Relaxed structures: Cu3Sn with Au on 15 of 30 Cu sites

The cell and atoms relaxed within their starting symmetry. The learned potential PET-MAD chose the sites of any additives.

The crystal (Au15Cu15Sn10), relaxed in r2SCAN:
{"group": "Pm", "cell": {"a": 5.729, "b": 4.38, "c": 27.138, "beta": 95.2}, "sites": [["Au", "1a", 0.1334, 0, 0.8497], ["Au", "1a", 0.4338, 0, 0.2214], ["Au", "1a", 0.6126, 0, 0.6409], ["Au", "1a", 0.6762, 0, 0.3411], ["Au", "1a", 0.763, 0, 0.5438], ["Au", "1a", 0.7709, 0, 0.0344], ["Au", "1a", 0.8663, 0, 0.7547], ["Au", "1a", 0.9456, 0, 0.4351], ["Au", "1b", 0.083, 0.5, 0.5581], ["Au", "1b", 0.1358, 0.5, 0.2463], ["Au", "1b", 0.232, 0.5, 0.9665], ["Au", "1b", 0.3058, 0.5, 0.6576], ["Au", "1b", 0.3805, 0.5, 0.3659], ["Au", "1b", 0.569, 0.5, 0.7797], ["Au", "1b", 0.8698, 0.5, 0.1511], ["Cu", "1a", 0.0969, 0, 0.6199], ["Cu", "1a", 0.2504, 0, 0.0282], ["Cu", "1a", 0.4182, 0, 0.4241], ["Cu", "1a", 0.6039, 0, 0.1321], ["Cu", "1a", 0.6051, 0, 0.8379], ["Cu", "1a", 0.9025, 0, 0.2119], ["Cu", "1a", 0.9621, 0, 0.9475], ["Cu", "1b", 0.0407, 0.5, 0.0534], ["Cu", "1b", 0.1017, 0.5, 0.7886], ["Cu", "1b", 0.2112, 0.5, 0.454], ["Cu", "1b", 0.399, 0.5, 0.1634], ["Cu", "1b", 0.3991, 0.5, 0.869], ["Cu", "1b", 0.5826, 0.5, 0.5808], ["Cu", "1b", 0.7526, 0.5, 0.9727], ["Cu", "1b", 0.906, 0.5, 0.3761], ["Sn", "1a", 0.1269, 0, 0.1232], ["Sn", "1a", 0.1448, 0, 0.3183], ["Sn", "1a", 0.2894, 0, 0.5203], ["Sn", "1a", 0.3343, 0, 0.7315], ["Sn", "1a", 0.4819, 0, 0.9346], ["Sn", "1b", 0.5209, 0.5, 0.0664], ["Sn", "1b", 0.6685, 0.5, 0.2694], ["Sn", "1b", 0.6921, 0.5, 0.4691], ["Sn", "1b", 0.8548, 0.5, 0.6833], ["Sn", "1b", 0.8768, 0.5, 0.8777]]}
